Relaxed structures: P63/mmc Sr(10-10) on Fm-3m SrF2(111)

1 cell of Sr(10-10) on 2 of SrF2(111), with [1-210] along [10-1]; the film is strained by −0.4% and −4.5% in the plane and +1.8% along its normal. The learned potential PET-MAD placed the film on the substrate, for up to three pairs of terminations. DFT then relaxed up to 6 Å on each side of the interface, with the rest of the substrate held and the rest of the film rigid, and the same atoms of each slab alone.

The interface (F24Sr20), relaxed in r2SCAN+rVV10:
44
Lattice="4.0827 0 0 0 7.0715 0 0 0 46.08" pbc="T T F"
F 0.004 0.002 6.697
F 2.046 3.538 6.697
Sr 2.043 1.178 7.512
Sr 0.002 4.714 7.512
F 0.004 2.357 8.351
F 2.045 5.893 8.351
F 2.043 1.18 9.989
F 0.001 4.716 9.989
Sr 4.081 2.357 10.828
Sr 2.039 5.893 10.828
F 0 0 11.665
F 2.041 3.536 11.665
F 0 2.357 13.332
F 2.041 5.893 13.332
Sr 0 0 14.165
Sr 2.041 3.536 14.165
F 2.041 1.179 14.999
F 0 4.714 14.999
F 0 0 16.665
F 2.041 3.536 16.665
Sr 2.041 1.179 17.499
Sr 0 4.714 17.499
F 0 2.357 18.332
F 2.041 5.893 18.332
F 2.041 1.179 19.999
F 0 4.714 19.999
Sr 0 2.354 20.825
Sr 2.041 5.896 20.844
F 0 0.003 21.676
F 2.041 3.533 21.66
F 4.082 2.345 23.307
F 2.04 5.906 23.327
Sr 2.04 3.511 24.141
Sr 4.082 0.023 24.192
F 4.081 4.699 24.952
F 2.04 1.196 25.088
Sr 4.079 4.719 27.368
Sr 2.038 1.189 27.786
Sr 2.036 4.705 30.7
Sr 4.077 1.172 31.827
Sr 4.077 4.709 34.216
Sr 2.04 1.175 35.625
Sr 2.036 4.704 37.978
Sr 4.079 1.168 39.309

The strained slab of P63/mmc Sr(10-10) alone (Sr8), relaxed in r2SCAN+rVV10:
8
Lattice="4.0827 0 0 0 7.0715 0 0 0 25.6" pbc="T T F"
Sr 4.07 4.717 6.519
Sr 2.029 1.182 7.842
Sr 2.023 4.719 10.181
Sr 4.069 1.185 11.599
Sr 4.069 4.722 13.988
Sr 2.031 1.187 15.397
Sr 2.027 4.717 17.75
Sr 4.071 1.181 19.081
